Relaxed point defects in CdSiP2 (Pca21)

Each is one defect in a periodic cell, named by the atoms that it adds and removes. Nearby atoms may have rearranged, and its site needn't be the most stable one. Unless it was free, the lattice is the bulk crystal's, which may come from another functional.

Cd in place of one P atom (Cd17P31Si16, charge +3), relaxed in r2SCAN:
64
Lattice="6.6146 -8.026 0 -6.6146 -8.026 0 0 0 -12.817" pbc="T T T"
Cd 2.582 -11.041 -12.802
P -0.976 -9.199 -10.615
P -4.193 -6.854 -10.586
P -0.838 -1.171 -10.566
P 2.474 -6.843 -10.518
P -0.568 -12.862 -10.267
P -3.891 -11.24 -10.283
P -0.585 -4.842 -10.301
P 2.756 -11.227 -10.197
Cd 1.453 -9.109 -10.08
Si -1.758 -11.067 -9.655
Cd -1.818 -6.976 -9.685
Si 1.565 -13.063 -9.641
Cd -5.067 -9.063 -9.633
Cd 4.878 -7.018 -9.621
Si 1.534 -5.01 -9.642
Si -1.687 -3.006 -9.65
P 1.732 -13.296 -7.407
P -1.656 -10.813 -7.411
P 1.657 -5.189 -7.387
P -1.552 -2.904 -7.391
P -4.696 -8.879 -7.091
Cd 1.96 -8.813 -7.077
P -1.502 -7.197 -7.134
P 5.278 -7.178 -7.073
Si -2.563 -9.035 -6.376
Si -5.772 -7.052 -6.383
Cd -2.602 -4.963 -6.356
Cd 4.013 -5.003 -6.393
Cd 0.473 -11.441 -6.325
Si 4.484 -9.101 -6.322
Si 0.486 -6.72 -6.319
Cd 0.799 -3.005 -6.327
P 0.869 -14.873 -4.133
P -2.452 -9.198 -4.14
P 4.227 -9.208 -4.12
P 0.833 -6.82 -4.129
P 0.604 -11.194 -3.851
P 3.898 -4.826 -3.868
P -2.719 -4.839 -3.847
P 0.582 -3.188 -3.818
Si 1.757 -13.043 -3.187
Si -1.569 -11.027 -3.208
Cd -4.831 -9.04 -3.174
Cd 1.79 -9.023 -3.179
Cd -1.569 -7.018 -3.162
Cd 5.102 -6.968 -3.158
Si 1.771 -4.988 -3.173
Si -1.559 -3.042 -3.15
P 1.633 -13.205 -0.953
P -1.669 -10.868 -0.978
P 1.652 -5.192 -0.947
P -1.672 -2.835 -0.924
P -5.231 -8.859 -0.662
P -1.941 -7.173 -0.658
P 1.37 -8.854 -0.649
P 4.689 -7.193 -0.64
Si -0.82 -9.016 -0.058
Cd -0.727 -13.036 -0.009
Cd -4.03 -11.028 -0.019
Si -4.105 -7.022 -0.029
Si 2.532 -7.026 -0.001
Cd -0.713 -5.016 -0.036
Si -0.769 -0.995 -0.012

Cd in place of one P atom (Cd17P31Si16, charge -1), relaxed in r2SCAN:
64
Lattice="6.6146 -8.026 0 -6.6146 -8.026 0 0 0 -12.817" pbc="T T T"
Cd -4.047 -11.08 -12.752
Si 2.496 -7.032 -12.813
P -4.151 -6.821 -10.678
P -0.867 -9.176 -10.564
P 2.465 -6.821 -10.551
P -0.813 -1.137 -10.564
P 2.784 -11.111 -10.465
P -0.569 -12.827 -10.358
P -0.577 -4.802 -10.269
P -3.865 -11.183 -10.213
Si 1.647 -12.953 -9.859
Si -1.749 -2.963 -9.673
Si -1.698 -11.041 -9.616
Cd -5.053 -8.963 -9.566
Cd 1.529 -9.046 -9.633
Cd -1.811 -6.977 -9.593
Cd 4.882 -6.967 -9.577
Si 1.567 -4.988 -9.62
Cd 1.495 -13.341 -7.482
P -1.478 -10.844 -7.362
P 1.663 -5.2 -7.385
P -1.661 -2.732 -7.428
P 1.809 -8.785 -7.098
P -4.719 -9.027 -7.02
P 5.208 -7.193 -7.015
P -1.566 -7.06 -7.022
Si 0.66 -6.968 -6.453
Si -2.525 -9.055 -6.436
Si 3.99 -8.968 -6.446
Cd 4.047 -4.953 -6.429
Cd 0.658 -3.112 -6.42
Cd 0.976 -11.023 -6.285
Si -5.893 -7.253 -6.244
Cd -2.796 -4.647 -6.25
P -2.469 -9.234 -4.164
P 4.098 -9.238 -4.178
P 0.831 -6.859 -4.182
P 0.764 -14.999 -4.011
P 3.823 -4.839 -3.867
P 0.504 -3.237 -3.883
P 0.515 -11.262 -3.792
P -2.771 -4.875 -3.755
Si 1.668 -13.107 -3.187
Si -1.617 -11.059 -3.193
Cd -4.846 -9.15 -3.183
Cd 1.721 -9.069 -3.223
Cd -1.529 -7.054 -3.229
Cd 4.975 -7.034 -3.19
Si 1.687 -5.03 -3.21
Si -1.617 -3.027 -3.201
P 1.6 -13.266 -0.96
P -1.721 -10.852 -0.956
P 1.616 -5.205 -0.961
P -1.655 -2.822 -0.97
P -5.239 -8.922 -0.669
P 1.342 -8.842 -0.688
P -1.925 -7.206 -0.709
P 4.645 -7.212 -0.664
Cd 2.573 -11.032 -0.16
Cd -0.785 -13.046 -0.056
Si -4.086 -7.087 -0.076
Si -0.804 -9.029 -0.016
Cd -0.755 -5.022 -0.002
Si -0.78 -0.987 -0.008

Cd in place of one P atom (Cd17P31Si16, charge -3), loosely relaxed in r2SCAN:
64
Lattice="6.6146 -8.026 0 -6.6146 -8.026 0 0 0 -12.817" pbc="T T T"
Cd -0.725 -13.016 -12.816
Si -4.072 -6.998 -12.811
Si 2.543 -6.989 -12.814
Cd -0.684 -5.016 -12.809
P -0.951 -9.203 -10.612
P -4.175 -6.855 -10.556
P -0.827 -1.187 -10.568
P 2.414 -6.942 -10.538
P -0.575 -12.864 -10.264
P -3.889 -11.267 -10.299
P 2.792 -11.238 -10.341
P -0.549 -4.865 -10.269
Si 1.595 -13.018 -9.638
Si -1.768 -11.05 -9.626
Cd 1.388 -9.167 -9.566
Cd -5.057 -9.081 -9.584
Cd -1.782 -7.01 -9.55
Cd 4.803 -7.041 -9.569
Si 1.589 -5.07 -9.586
Si -1.703 -3.037 -9.623
P 1.689 -13.146 -7.407
P -1.746 -10.88 -7.389
P 1.672 -5.178 -7.36
P -1.435 -2.827 -7.4
P -4.65 -8.845 -7.053
P 5.418 -7.196 -7.066
Cd 1.977 -8.849 -7.037
P -1.572 -7.034 -7.013
Cd 0.653 -11.026 -6.503
Si -5.692 -6.966 -6.457
Si 0.613 -6.957 -6.473
Si -2.506 -8.995 -6.439
Si 4.295 -9.027 -6.437
Cd 4.053 -5.124 -6.429
Cd -2.652 -4.774 -6.373
Cd 0.881 -3.006 -6.414
P 0.926 -14.809 -4.184
P -2.407 -9.206 -4.165
P 4.249 -9.174 -4.153
P 0.805 -6.753 -4.181
P 0.55 -11.215 -3.878
P 3.854 -4.84 -3.87
P 0.601 -3.117 -3.86
P -2.724 -4.745 -3.826
Cd 1.783 -8.987 -3.378
Si 1.742 -12.982 -3.194
Si -1.563 -11.074 -3.218
Cd -4.794 -8.981 -3.22
Cd -1.539 -6.951 -3.216
Cd 5.147 -6.979 -3.212
Si 1.699 -4.977 -3.203
Si -1.514 -2.937 -3.174
P 1.648 -13.193 -0.953
P -1.67 -10.849 -0.985
P 1.673 -5.169 -0.962
P -1.62 -2.819 -0.936
P -5.211 -8.825 -0.669
P 1.37 -8.81 -0.741
P -1.928 -7.165 -0.677
P 4.701 -7.174 -0.67
Cd 2.595 -10.975 -0.056
Cd -4.015 -11.015 -0.004
Si -0.797 -9.012 -0.034
Si -0.757 -0.966 -0.009

Cd in place of one P atom (Cd17P31Si16, charge -2, atomic moments summing to 0.4 μB), loosely relaxed in r2SCAN:
64
Lattice="6.6146 -8.026 0 -6.6146 -8.026 0 0 0 -12.817" pbc="T T T"
Si 2.495 -7.034 -12.806
Cd -0.757 -5.022 -12.812
Si -0.784 -0.985 -12.815
Cd -4.053 -11.076 -12.749
P -4.16 -6.798 -10.687
P -0.881 -9.158 -10.555
P -0.823 -1.127 -10.553
P 2.469 -6.824 -10.544
P -0.583 -12.814 -10.379
P 2.783 -11.119 -10.446
P -0.573 -4.797 -10.266
P -3.88 -11.172 -10.211
Si 1.619 -12.947 -9.822
Si -1.745 -2.963 -9.652
Si -1.712 -11.032 -9.614
Cd 1.526 -9.054 -9.622
Cd -5.057 -8.939 -9.559
Cd -1.84 -6.951 -9.557
Si 1.569 -4.991 -9.609
Cd 4.892 -6.949 -9.536
Cd 1.558 -13.352 -7.465
P -1.521 -10.81 -7.364
P 1.677 -5.223 -7.379
P -1.626 -2.754 -7.414
P 1.842 -8.856 -7.088
P -4.74 -8.982 -7.012
P 5.169 -7.204 -6.977
P -1.502 -7.065 -7.007
Si -2.553 -9.019 -6.453
Si 3.987 -9.018 -6.451
Si 0.713 -7.029 -6.461
Cd 4.06 -4.937 -6.435
Cd 0.704 -3.111 -6.431
Cd 0.919 -11.072 -6.323
Si -5.925 -7.209 -6.257
Cd -2.765 -4.734 -6.307
P 4.102 -9.255 -4.18
P -2.48 -9.228 -4.177
P 0.844 -6.866 -4.187
P 0.76 -14.986 -4.02
P 3.83 -4.836 -3.866
P 0.511 -3.244 -3.883
P 0.511 -11.257 -3.804
P -2.767 -4.865 -3.784
Cd -1.532 -7.042 -3.256
Si 1.675 -13.096 -3.203
Si -1.618 -11.048 -3.199
Cd -4.854 -9.141 -3.193
Cd 1.725 -9.073 -3.227
Cd 4.976 -7.045 -3.204
Si 1.694 -5.037 -3.211
Si -1.613 -3.038 -3.201
P 1.594 -13.257 -0.973
P -1.728 -10.837 -0.962
P 1.616 -5.206 -0.958
P -1.65 -2.82 -0.967
P -5.245 -8.915 -0.672
P 1.343 -8.847 -0.683
P -1.926 -7.203 -0.721
P 4.641 -7.213 -0.67
Cd -0.797 -13.035 -0.069
Cd 2.58 -11.039 -0.143
Si -4.09 -7.078 -0.081
Si -0.806 -9.02 -0.008

Cd in place of one Si atom (Cd17P32Si15, charge -2), loosely relaxed in r2SCAN:
64
Lattice="6.6146 -8.026 0 -6.6146 -8.026 0 0 0 -12.817" pbc="T T T"
Cd -0.746 -13.035 -12.815
Cd -0.747 -4.898 -12.799
Cd -0.749 -0.985 -12.815
P -0.84 -9.215 -10.579
P -4.144 -6.857 -10.589
P 2.434 -6.812 -10.582
P -0.559 -12.878 -10.264
P -3.848 -11.221 -10.273
P 2.763 -11.227 -10.261
P -0.838 -1.182 -10.32
P -0.568 -4.789 -10.241
Cd -1.751 -6.991 -9.662
Si 1.592 -13.054 -9.638
Si -1.715 -11.053 -9.628
Cd -5.064 -9.058 -9.586
Cd 1.56 -9.044 -9.644
Cd 4.811 -7.014 -9.576
Si 1.571 -5.003 -9.615
Si -1.727 -2.987 -9.509
P 1.633 -13.247 -7.389
P -1.625 -10.859 -7.38
P 1.66 -5.183 -7.37
P -1.698 -2.896 -7.272
P -4.672 -8.863 -7.052
P 1.924 -8.852 -7.082
P -1.362 -7.211 -7.109
P 5.204 -7.199 -7.019
Si 0.755 -15.073 -6.407
Cd 0.74 -11.051 -6.416
Si -2.503 -9.029 -6.419
Si 4.071 -9.048 -6.377
Si 0.783 -7.023 -6.414
Cd -2.638 -5.098 -6.433
Cd 4.016 -4.994 -6.415
Cd 0.697 -3.01 -6.402
P -2.409 -9.193 -4.166
P 0.874 -6.83 -4.15
P 0.802 -14.89 -4.146
P 4.137 -9.248 -4.137
P 0.585 -11.239 -3.871
P -2.784 -4.919 -3.929
P 3.852 -4.786 -3.882
P 0.526 -3.172 -3.865
Si 1.722 -13.081 -3.194
Si -1.552 -11.033 -3.218
Cd 1.767 -9.05 -3.165
Cd -4.8 -9.037 -3.201
Cd -1.508 -7.003 -3.164
Cd 5.007 -7.003 -3.193
Si 1.716 -4.958 -3.21
Si -1.643 -3.113 -3.226
P -1.818 -2.952 -1.075
P 1.618 -13.275 -0.962
P -1.562 -10.835 -0.982
P 1.566 -5.09 -0.976
P -4.974 -8.868 -0.712
P 4.566 -7.004 -0.711
P 1.412 -8.807 -0.637
P -1.803 -7.12 -0.628
Si -3.981 -7.049 -0.06
Si 2.498 -6.898 -0.057
Cd 2.536 -11.068 -0.025
Cd -3.916 -11.035 -0.02
Si -0.738 -8.99 -0.033

Cd in place of one Si atom (Cd17P32Si15, charge -1, atomic moments summing to 0.5 μB), relaxed in r2SCAN:
64
Lattice="6.6146 -8.026 0 -6.6146 -8.026 0 0 0 -12.817" pbc="T T T"
Cd -0.721 -12.983 -12.807
Cd 2.586 -11.064 -12.811
Cd -0.732 -4.939 -12.782
P -0.844 -9.208 -10.573
P -4.147 -6.848 -10.582
P 2.438 -6.823 -10.555
P -0.569 -12.87 -10.264
P -3.865 -11.213 -10.267
P -0.863 -1.175 -10.346
P 2.757 -11.221 -10.25
P -0.573 -4.79 -10.237
Si 1.581 -13.046 -9.631
Si -1.724 -11.045 -9.624
Cd -5.079 -9.043 -9.592
Cd 1.547 -9.047 -9.621
Cd -1.755 -6.99 -9.65
Cd 4.82 -7.004 -9.555
Si 1.567 -5.002 -9.607
Si -1.733 -2.986 -9.508
P 1.63 -13.24 -7.387
P -1.636 -10.859 -7.38
P 1.657 -5.188 -7.366
P -1.691 -2.888 -7.274
P -4.686 -8.864 -7.058
P 1.918 -8.859 -7.07
P -1.368 -7.208 -7.108
P 5.204 -7.198 -7.012
Si 0.757 -15.068 -6.412
Cd 0.728 -11.051 -6.414
Si -2.514 -9.026 -6.432
Si 4.068 -9.046 -6.378
Si 0.778 -7.028 -6.417
Cd -2.637 -5.091 -6.447
Cd 4.012 -4.996 -6.418
Cd 0.7 -3.014 -6.403
P -2.414 -9.2 -4.179
P 0.867 -6.84 -4.151
P 0.803 -14.887 -4.148
P 4.138 -9.255 -4.135
P 0.576 -11.233 -3.865
P -2.786 -4.923 -3.94
P 3.855 -4.801 -3.878
P 0.538 -3.182 -3.862
Si 1.721 -13.072 -3.208
Si -1.563 -11.036 -3.223
Cd 1.766 -9.051 -3.177
Cd -4.797 -9.036 -3.239
Cd -1.515 -7.009 -3.183
Cd 5.017 -7.017 -3.219
Si 1.717 -4.98 -3.217
Si -1.635 -3.124 -3.249
P -1.755 -2.973 -1.081
P 1.637 -13.24 -0.966
P -1.604 -10.823 -0.982
P 1.599 -5.123 -0.971
P -4.958 -8.841 -0.742
P 4.586 -6.955 -0.721
P 1.428 -8.834 -0.641
P -1.801 -7.139 -0.645
Cd -3.949 -11.048 0
Si -0.736 -9 -0.019
Si -3.986 -7.013 -0.042
Si 2.502 -6.939 -0.011
Cd -0.748 -0.986 -0.013

Si in place of one Cd atom (Cd15P32Si17, charge +2), loosely relaxed in r2SCAN:
64
Lattice="6.6146 -8.026 0 -6.6146 -8.026 0 0 0 -12.817" pbc="T T T"
Cd 2.613 -11.065 -12.814
Cd -4.044 -11.002 -12.803
Si -0.711 -8.988 -12.793
Si 2.529 -7.08 -12.782
Si -4.062 -6.927 -12.806
Si -0.712 -0.999 -12.781
P -4.142 -6.831 -10.553
P -0.835 -9.201 -10.548
P 2.484 -6.884 -10.543
P -0.54 -4.848 -10.497
P -0.818 -1.165 -10.542
P -0.564 -12.859 -10.274
P -3.865 -11.213 -10.283
P 2.731 -11.209 -10.285
Si 1.617 -5.03 -9.685
Si -1.746 -3.007 -9.687
Si 1.576 -13.034 -9.61
Si -1.731 -11.05 -9.611
Cd 1.539 -9.06 -9.56
Cd -5.044 -9.043 -9.586
Cd -1.758 -7.005 -9.62
Cd 4.872 -6.996 -9.559
P 1.648 -13.216 -7.373
P -1.671 -10.869 -7.364
P 1.61 -5.196 -7.436
P -1.621 -2.877 -7.423
P -4.704 -8.848 -7.06
P -1.381 -7.187 -7.093
P 1.919 -8.887 -7.038
P 5.193 -7.195 -7.026
Si 0.755 -15.046 -6.421
Cd 0.684 -11.059 -6.41
Si 4.095 -9.078 -6.425
Si -2.536 -9.016 -6.43
Si 0.776 -7.037 -6.443
Cd -2.602 -5.023 -6.441
Cd 3.961 -5.008 -6.382
Cd 0.729 -3.012 -6.436
P 0.829 -14.865 -4.159
P -2.468 -9.19 -4.154
P 0.851 -6.849 -4.165
P 4.167 -9.254 -4.128
P 0.539 -11.22 -3.86
P -2.767 -4.863 -3.887
P 0.555 -3.182 -3.876
P 3.825 -4.824 -3.783
Si 1.709 -13.036 -3.222
Si -1.593 -11.017 -3.2
Cd 1.764 -9.062 -3.245
Cd -4.857 -9.025 -3.23
Cd -1.531 -7.001 -3.235
Cd 5.062 -7.014 -3.248
Si 1.664 -5 -3.216
Si -1.57 -3.094 -3.225
P 1.614 -13.184 -0.977
P -1.702 -10.774 -0.955
P 1.521 -5.196 -0.885
P -1.55 -3.003 -0.891
P 1.422 -8.884 -0.686
P -5.172 -8.805 -0.679
P 4.679 -7.239 -0.699
P -1.789 -6.981 -0.621
Cd -0.749 -13.018 -0.005
Si -0.615 -5 -0.028

Si in place of one Cd atom (Cd15P32Si17, charge +1, atomic moments summing to 0.4 μB), relaxed in r2SCAN:
64
Lattice="6.6146 -8.026 0 -6.6146 -8.026 0 0 0 -12.817" pbc="T T T"
Cd -4.083 -11.019 -12.811
Si -0.733 -9.083 -12.804
Si 2.474 -7.054 -12.788
Si -4.009 -6.955 -12.805
P -0.813 -1.153 -10.579
P -0.831 -9.231 -10.547
P 2.471 -6.88 -10.543
P -4.125 -6.83 -10.549
P -0.534 -4.855 -10.513
P -0.553 -12.869 -10.271
P -3.862 -11.223 -10.276
P 2.747 -11.216 -10.305
Si 1.597 -5.031 -9.675
Si -1.726 -3.009 -9.715
Si 1.59 -13.034 -9.611
Si -1.727 -11.063 -9.604
Cd 1.546 -9.072 -9.577
Cd -5.048 -9.042 -9.602
Cd -1.729 -7.01 -9.637
Cd 4.867 -7.005 -9.584
P 1.663 -13.212 -7.368
P -1.673 -10.876 -7.353
P 1.615 -5.195 -7.423
P -1.622 -2.867 -7.441
P 1.915 -8.883 -7.05
P -4.7 -8.848 -7.065
P -1.378 -7.189 -7.094
P 5.203 -7.187 -7.045
Si 0.762 -15.043 -6.421
Cd 0.688 -11.057 -6.402
Si 4.095 -9.064 -6.443
Si -2.534 -9.018 -6.423
Si 0.776 -7.034 -6.434
Cd -2.586 -5.014 -6.42
Cd 3.955 -5.016 -6.375
Cd 0.721 -3.011 -6.435
P 0.832 -14.858 -4.154
P 4.155 -9.23 -4.154
P 0.834 -6.848 -4.156
P -2.461 -9.191 -4.148
P 0.538 -11.229 -3.852
P -2.738 -4.842 -3.862
P 0.552 -3.172 -3.881
P 3.798 -4.832 -3.791
Si 1.733 -13.034 -3.21
Si -1.603 -11.041 -3.203
Cd 1.756 -9.056 -3.226
Cd -4.851 -9.023 -3.217
Cd -1.539 -7.005 -3.176
Cd 5.053 -7.008 -3.231
Si 1.638 -5 -3.189
Si -1.568 -3.03 -3.204
P 1.668 -13.19 -0.963
P -1.716 -10.866 -0.967
P 1.429 -5.2 -0.863
P -1.49 -2.861 -0.914
P 1.415 -8.908 -0.671
P -5.164 -8.78 -0.671
P 4.634 -7.146 -0.688
P -1.764 -7.12 -0.578
Cd -0.702 -13.025 -0.004
Cd 2.706 -11.052 -0.035
Si -0.754 -5.04 -0.036
Si -0.73 -0.9 -0.016

P in place of one Si atom (Cd32P65Si31, charge +1), relaxed in r2SCAN:
128
Lattice="0 8.026 -12.817 0 8.026 12.817 13.2293 8.026 0" pbc="T T T"
P 12.369 14.861 -10.568
P 2.438 9.239 -10.531
P 6.051 11.207 -10.271
P 9.344 12.852 -10.269
Cd 1.512 6.974 -9.592
Cd 4.861 9.041 -9.583
Si 8.197 11.026 -9.618
Si 4.891 13.005 -9.601
Si 11.488 13.028 -9.617
P 1.67 10.88 -7.42
P 8.277 10.855 -7.379
P 4.971 13.212 -7.37
P 11.585 13.21 -7.376
P 1.929 7.187 -7.073
P 5.237 8.844 -7.055
P 8.534 15.216 -7.067
P 11.839 16.88 -7.071
Si 0.777 9.01 -6.457
Cd 0.707 5 -6.41
Si 4.091 7.017 -6.411
Si 7.408 9.02 -6.419
Cd 4.049 11.033 -6.408
Cd 10.632 11.035 -6.405
Cd 7.336 13.029 -6.403
Si 10.696 15.04 -6.422
P 0.866 9.214 -4.191
P 7.473 9.197 -4.154
P 4.165 14.873 -4.15
P 10.781 14.876 -4.157
P 4.163 6.847 -4.149
P 7.469 17.225 -4.148
P 0.563 4.832 -3.862
P 3.868 11.223 -3.866
P 10.485 11.222 -3.857
P 0.569 12.857 -3.863
P 7.182 12.855 -3.859
P 10.487 19.251 -3.856
Cd 1.773 7.005 -3.205
Cd 5.086 9.051 -3.198
Si 1.731 11.039 -3.219
Si 8.342 11.035 -3.213
Si 5.043 13.037 -3.214
Si 11.651 13.037 -3.213
Cd 1.78 15.027 -3.184
Cd 8.391 15.024 -3.195
Cd 5.079 17.079 -3.192
Cd 11.702 17.079 -3.207
Si 8.343 19.061 -3.209
Si 11.652 21.066 -3.213
P 1.639 2.845 -0.977
P 4.95 5.184 -0.966
P 1.641 10.854 -0.978
P 8.257 10.859 -0.97
P 4.95 13.212 -0.974
P 11.562 13.217 -0.967
P 8.264 18.884 -0.967
P 11.575 21.247 -0.971
P 1.382 7.198 -0.661
P 7.994 7.187 -0.652
P 4.694 8.855 -0.664
P 11.3 8.859 -0.652
P 7.987 15.216 -0.66
P 11.304 16.88 -0.666
P 1.387 15.224 -0.632
P 4.682 16.889 -0.642
Cd 2.589 5.016 -0.024
Si 5.825 7.018 -0.017
Si 2.533 9.026 -0.017
Si 9.132 9.024 -0.014
Cd 5.904 11.039 -0.003
Cd 12.515 11.039 -0.024
Cd 2.602 13.024 -0.006
Cd 9.202 13.036 -0.009
Si 5.823 15.045 -0.014
Si 12.444 15.05 -0.018
Si 9.138 17.045 -0.018
Si 2.515 17.072 -0.027
Cd 5.913 19.067 -0.007
Cd 12.515 19.064 -0.004
Cd 9.217 21.056 -0.003
Si 12.443 23.079 -0.013
P 5.696 6.833 2.249
P 2.454 9.204 2.25
P 9.062 17.215 2.249
P 9.057 9.191 2.257
P 5.746 14.872 2.253
P 12.376 14.876 2.25
P 6.057 11.226 2.547
P 9.389 12.826 2.54
P 2.743 12.85 2.544
P 12.656 19.243 2.545
P 2.713 4.798 2.555
P 12.701 11.202 2.558
P 1.574 3.011 3.198
Cd 1.516 7.02 3.224
Cd 8.114 6.99 3.214
Cd 11.434 9.013 3.219
Cd 4.836 9.062 3.222
Si 1.569 11.038 3.197
Si 8.195 11.032 3.208
Si 4.884 13.033 3.203
Si 11.521 13.054 3.216
Cd 8.15 15.009 3.207
Cd 11.443 17.08 3.22
P 1.669 10.857 5.436
P 8.274 10.856 5.446
P 4.969 13.213 5.443
P 11.585 13.209 5.451
P 1.935 7.202 5.747
P 8.539 15.209 5.746
P 5.237 8.852 5.753
P 11.848 16.878 5.751
Cd 0.71 5.045 6.411
Si 4.094 7.027 6.403
Si 0.782 9.031 6.398
Si 7.399 9.022 6.405
Cd 4.024 11.033 6.409
Cd 10.623 11.035 6.418
Cd 7.323 13.031 6.419
Si 10.7 15.053 6.401
P 0.857 9.198 8.665
P 10.776 14.874 8.664
P 3.871 11.22 8.958
P 7.176 12.852 8.965
Si 1.728 11.04 9.591
Si 5.034 13.034 9.607
Cd 8.386 15.021 9.626
Cd 11.694 17.078 9.621

Si in place of one P atom (Cd32P63Si33, charge -1), relaxed in r2SCAN:
128
Lattice="0 8.026 -12.817 0 8.026 12.817 13.2293 8.026 0" pbc="T T T"
P 2.442 9.196 -10.567
P 12.372 14.877 -10.56
P 6.051 11.22 -10.276
P 9.353 12.854 -10.257
Cd 1.537 6.995 -9.603
Cd 4.831 9.057 -9.598
Si 8.188 11.033 -9.62
Si 11.502 13.037 -9.619
P 1.651 10.858 -7.38
P 8.273 10.853 -7.382
P 5.017 13.209 -7.386
P 11.582 13.225 -7.375
P 1.928 7.189 -7.066
P 5.224 8.86 -7.057
P 8.547 15.228 -7.062
P 11.857 16.882 -7.062
Cd 0.714 5.013 -6.414
Si 4.09 7.019 -6.424
Si 0.797 9.025 -6.432
Si 7.393 9.026 -6.423
Cd 4.008 11.069 -6.424
Cd 10.62 11.054 -6.404
Cd 7.345 13.036 -6.408
Si 10.705 15.059 -6.421
P 4.168 6.847 -4.158
P 0.867 9.202 -4.165
P 7.473 9.206 -4.155
P 4.19 14.869 -4.153
P 10.781 14.88 -4.156
P 7.477 17.237 -4.152
P 0.566 4.835 -3.859
P 3.868 11.234 -3.864
P 10.486 11.229 -3.853
P 0.551 12.84 -3.853
P 7.182 12.852 -3.854
P 10.486 19.254 -3.855
Cd 1.781 15.03 -3.253
Cd 1.777 7.005 -3.195
Cd 5.077 9.06 -3.205
Si 1.725 11.042 -3.212
Si 8.347 11.04 -3.206
Si 5.042 13.046 -3.201
Si 11.656 13.044 -3.212
Cd 8.389 15.029 -3.2
Cd 5.079 17.073 -3.206
Cd 11.708 17.083 -3.202
Si 8.347 19.067 -3.208
Si 11.654 21.065 -3.202
P 1.65 2.844 -0.957
P 4.954 5.192 -0.971
P 1.647 10.865 -0.974
P 8.258 10.859 -0.963
P 4.959 13.213 -0.958
P 11.566 13.221 -0.974
P 8.26 18.888 -0.965
P 11.561 21.248 -0.96
P 1.384 7.202 -0.66
P 7.998 7.195 -0.658
P 4.693 8.855 -0.668
P 11.307 8.859 -0.654
P 1.377 15.227 -0.686
P 7.997 15.223 -0.66
P 4.69 16.879 -0.663
P 11.307 16.888 -0.667
Cd 2.601 5.016 0.006
Si 5.832 7.024 -0.012
Si 2.529 9.039 -0.016
Si 9.144 9.025 -0.01
Cd 5.9 11.034 0.014
Cd 12.521 11.047 0.006
Cd 2.591 13.047 -0.011
Cd 9.212 13.037 -0.001
Si 5.833 15.05 -0.007
Si 12.444 15.052 -0.014
Si 2.524 17.049 -0.017
Si 9.145 17.052 -0.012
Cd 5.898 19.064 -0.002
Cd 12.524 19.071 0.002
Cd 9.209 21.064 0.012
Si 12.452 23.078 -0.01
P 2.438 9.205 2.236
P 12.375 14.874 2.238
P 5.75 6.849 2.251
P 9.062 9.201 2.256
P 5.757 14.877 2.259
P 9.071 17.227 2.253
P 2.747 4.821 2.539
P 2.743 12.856 2.537
P 9.354 12.857 2.543
P 6.042 11.212 2.563
P 12.663 11.229 2.554
P 12.664 19.247 2.551
Si 1.581 3.016 3.197
Si 4.883 5.006 3.198
Cd 8.134 7 3.221
Cd 4.806 9.036 3.241
Cd 11.456 9.058 3.218
Si 1.581 11.04 3.2
Si 8.19 11.042 3.198
Si 4.883 13.038 3.196
Si 11.498 13.05 3.201
Cd 8.148 15.027 3.223
Cd 11.461 17.065 3.233
Cd 1.52 7.005 3.254
P 1.645 10.882 5.438
P 8.303 10.868 5.436
P 4.963 13.205 5.44
P 11.579 13.22 5.44
Si 1.908 7.161 5.728
P 5.273 8.842 5.764
P 8.533 15.218 5.762
P 11.808 16.911 5.764
Cd 0.74 5.039 6.401
Si 4.102 7.014 6.386
Si 0.764 9.027 6.386
Si 7.419 9.043 6.395
Cd 4.01 11.001 6.393
Cd 10.655 11.05 6.41
Cd 7.323 13.029 6.403
Si 10.705 15.057 6.392
P 0.848 9.228 8.667
P 10.78 14.876 8.664
P 3.864 11.224 8.955
P 7.177 12.855 8.955
Si 1.72 11.04 9.618
Si 5.036 13.034 9.605
Cd 8.393 15.027 9.618
Cd 11.707 17.081 9.623
